Relaxed crystal structures

LuNiO3 (R3), relaxed in r2SCAN+U:
{"group": "R3", "cell": {"a": 5.315, "c": 12.936}, "sites": [["Lu", "3a", 0, 0, 0.288], ["Lu", "3a", 0, 0, 0.7899], ["Ni", "3a", 0, 0, 0.0182], ["Ni", "3a", 0, 0, 0.5143], ["O", "9b", 0.4051, 0.0035, 0.2566], ["O", "9b", 0.6111, 0.0247, 0.7592]]}

MgNi3O6 (R3), relaxed in r2SCAN+U:
{"group": "R3", "cell": {"a": 4.857, "c": 13.471}, "sites": [["Ni", "3a", 0, 0, 0.3552], ["Mg", "3a", 0, 0, 0.6394], ["Ni", "3a", 0, 0, 0.1582], ["Ni", "3a", 0, 0, 0.8391], ["O", "9b", 0.3134, 0.0255, 0.2431], ["O", "9b", 0.6847, 0.9815, 0.7546]]}

CdNi3O6 (R3), relaxed in r2SCAN+U:
{"group": "R3", "cell": {"a": 4.974, "c": 13.916}, "sites": [["Ni", "3a", 0, 0, 0.354], ["Cd", "3a", 0, 0, 0.6237], ["Ni", "3a", 0, 0, 0.1538], ["Ni", "3a", 0, 0, 0.8315], ["O", "9b", 0.3169, 0.0613, 0.2362], ["O", "9b", 0.6807, 0.9902, 0.7537]]}

ZnNi3O6 (R3), relaxed in r2SCAN+U:
{"group": "R3", "cell": {"a": 4.869, "c": 13.475}, "sites": [["Ni", "3a", 0, 0, 0.3552], ["Zn", "3a", 0, 0, 0.6323], ["Ni", "3a", 0, 0, 0.1573], ["Ni", "3a", 0, 0, 0.8376], ["O", "9b", 0.3148, 0.0278, 0.2425], ["O", "9b", 0.6842, 0.9812, 0.7541]]}

YNiO3 (C2/m), relaxed in r2SCAN+U:
{"group": "C2/m", "cell": {"a": 9.337, "b": 5.226, "c": 5.344, "beta": 125.81}, "sites": [["Y", "4i", 0.7514, 0, 0.2345], ["Ni", "2a", 0, 0, 0], ["Ni", "2d", 0, 0.5, 0.5], ["O", "4i", 0.7424, 0, 0.6425], ["O", "8j", 0.9413, 0.2531, 0.198]]}
